Relaxed structures from a DFT study of AlCpCl2 adsorbed on Al-terminated Al3Ti(110)

They can include metastable forms and reference structures, such as a clean host or a free molecule. Learned potentials proposed many of the starting structures, and made any amorphous part.

A slab (Al67C5Cl2H5Ti18), relaxed in rev-vdW-DF2 with the first 48 atoms held:
97
Lattice="10.842 0 0 -2.7105 12.9145 0 0 0 25" pbc="T T F"
Al 1.355 2.152 6
Al 4.066 2.152 6
Al 6.776 2.152 6
Al 9.487 2.152 6
Al -1.355 6.457 6
Al 1.355 6.457 6
Al 4.066 6.457 6
Al 6.776 6.457 6
Al -1.355 10.762 6
Al 1.355 10.762 6
Al 4.066 10.762 6
Al 6.776 10.762 6
Al 0 0 7.355
Ti 2.711 0 7.355
Al 5.421 0 7.355
Ti 8.132 0 7.355
Ti 0 4.305 7.355
Al 2.71 4.305 7.355
Ti 5.421 4.305 7.355
Al 8.132 4.305 7.355
Al 0 8.61 7.355
Ti 2.711 8.61 7.355
Al 5.421 8.61 7.355
Ti 8.131 8.61 7.355
Al 1.355 2.152 8.71
Al 4.066 2.152 8.71
Al 6.776 2.152 8.71
Al 9.487 2.152 8.71
Al -1.355 6.457 8.71
Al 1.355 6.457 8.71
Al 4.066 6.457 8.71
Al 6.776 6.457 8.71
Al -1.355 10.762 8.71
Al 1.355 10.762 8.71
Al 4.066 10.762 8.71
Al 6.776 10.762 8.71
Ti 0 0 10.066
Al 2.711 0 10.066
Ti 5.421 0 10.066
Al 8.132 0 10.066
Al 0 4.305 10.066
Ti 2.71 4.305 10.066
Al 5.421 4.305 10.066
Ti 8.132 4.305 10.066
Ti 0 8.61 10.066
Al 2.711 8.61 10.066
Ti 5.421 8.61 10.066
Al 8.131 8.61 10.066
Al 1.359 2.151 11.412
Al 4.062 2.152 11.415
Al 6.774 2.152 11.403
Al 9.488 2.152 11.4
Al 4.064 6.448 11.404
Al -1.354 6.46 11.409
Al 1.354 6.456 11.405
Al 6.778 6.453 11.409
Al -1.354 10.773 11.407
Al 1.354 10.773 11.406
Al 4.066 10.764 11.372
Al 6.777 10.765 11.373
Ti -0.007 4.302 12.772
Ti 5.429 4.296 12.772
Ti 2.718 8.609 12.768
Ti 8.124 8.616 12.77
Ti 5.422 12.91 12.767
Ti 2.711 0.009 12.86
Al 2.711 4.272 12.929
Al 5.421 8.568 12.947
Al 8.121 12.891 12.949
Al 8.132 4.312 12.957
Al 0 8.64 13.003
Al 2.721 12.896 12.951
Al 6.791 2.153 14.047
Al 9.474 2.153 14.044
Al 4.101 10.738 14
Al 6.74 10.738 14.002
Al 1.325 2.156 14.114
Al 4.099 2.157 14.117
Al -1.354 6.458 14.061
Al 1.358 6.459 14.053
Al 4.06 6.451 14.054
Al 6.778 6.451 14.065
Al -1.416 10.723 14.123
Al 1.417 10.724 14.121
Al 0.002 12.724 15.538
H 1.365 3.929 16.214
H 4.063 3.93 16.215
C 1.995 3.079 16.471
C 3.433 3.08 16.471
Cl -1.663 11.266 16.455
Cl 1.662 11.259 16.454
C 1.558 1.856 16.992
C 3.871 1.857 16.992
H 0.524 1.556 17.159
H 4.905 1.558 17.16
C 2.715 1.052 17.287
H 2.716 0.217 17.99

A slab (Al67C5Cl2H5Ti18), relaxed in rev-vdW-DF2 with the first 48 atoms held:
97
Lattice="10.842 0 0 -2.7105 12.9145 0 0 0 25" pbc="T T F"
Al 1.355 2.152 6
Al 4.066 2.152 6
Al 6.776 2.152 6
Al 9.487 2.152 6
Al -1.355 6.457 6
Al 1.355 6.457 6
Al 4.066 6.457 6
Al 6.776 6.457 6
Al -1.355 10.762 6
Al 1.355 10.762 6
Al 4.066 10.762 6
Al 6.776 10.762 6
Al 0 0 7.355
Ti 2.711 0 7.355
Al 5.421 0 7.355
Ti 8.132 0 7.355
Ti 0 4.305 7.355
Al 2.71 4.305 7.355
Ti 5.421 4.305 7.355
Al 8.132 4.305 7.355
Al 0 8.61 7.355
Ti 2.711 8.61 7.355
Al 5.421 8.61 7.355
Ti 8.131 8.61 7.355
Al 1.355 2.152 8.71
Al 4.066 2.152 8.71
Al 6.776 2.152 8.71
Al 9.487 2.152 8.71
Al -1.355 6.457 8.71
Al 1.355 6.457 8.71
Al 4.066 6.457 8.71
Al 6.776 6.457 8.71
Al -1.355 10.762 8.71
Al 1.355 10.762 8.71
Al 4.066 10.762 8.71
Al 6.776 10.762 8.71
Ti 0 0 10.066
Al 2.711 0 10.066
Ti 5.421 0 10.066
Al 8.132 0 10.066
Al 0 4.305 10.066
Ti 2.71 4.305 10.066
Al 5.421 4.305 10.066
Ti 8.132 4.305 10.066
Ti 0 8.61 10.066
Al 2.711 8.61 10.066
Ti 5.421 8.61 10.066
Al 8.131 8.61 10.066
Al 1.354 2.149 11.409
Al 4.065 2.157 11.409
Al 6.778 2.161 11.404
Al 9.488 2.154 11.405
Al 1.354 6.457 11.4
Al 4.068 6.458 11.402
Al 6.78 6.458 11.416
Al 9.483 6.458 11.412
Al -1.356 10.751 11.407
Al 1.355 10.759 11.373
Al 4.066 10.76 11.372
Al 6.778 10.751 11.406
Ti 8.125 0 12.768
Ti 0.008 4.308 12.772
Ti 5.413 4.314 12.772
Ti 2.711 8.614 12.767
Ti 0.009 12.909 12.77
Al 5.422 0.042 12.947
Al 8.132 4.337 12.929
Al 0.011 8.633 12.948
Ti 8.132 8.6 12.86
Al 2.711 4.298 12.957
Al 5.412 8.628 12.951
Al 8.133 12.884 13.003
Al 1.369 6.456 14.045
Al 4.052 6.457 14.047
Al 1.393 10.786 14.001
Al 4.032 10.786 14
Al 1.355 2.152 14.061
Al 4.065 2.159 14.065
Al 6.783 2.159 14.054
Al 9.485 2.151 14.052
Al -1.324 6.454 14.112
Al 6.745 6.453 14.118
Al -1.292 10.802 14.122
Al 6.717 10.799 14.122
Al 8.137 8.8 15.538
H 6.751 4.695 16.221
H 9.449 4.66 16.209
C 7.393 5.537 16.473
C 8.831 5.518 16.47
Cl -1.038 10.257 16.453
Cl 6.479 10.265 16.456
C 9.286 6.735 16.988
C 6.973 6.766 16.995
H -0.517 7.02 17.153
H 5.944 7.08 17.165
C 8.141 7.556 17.286
H 8.154 8.39 17.99
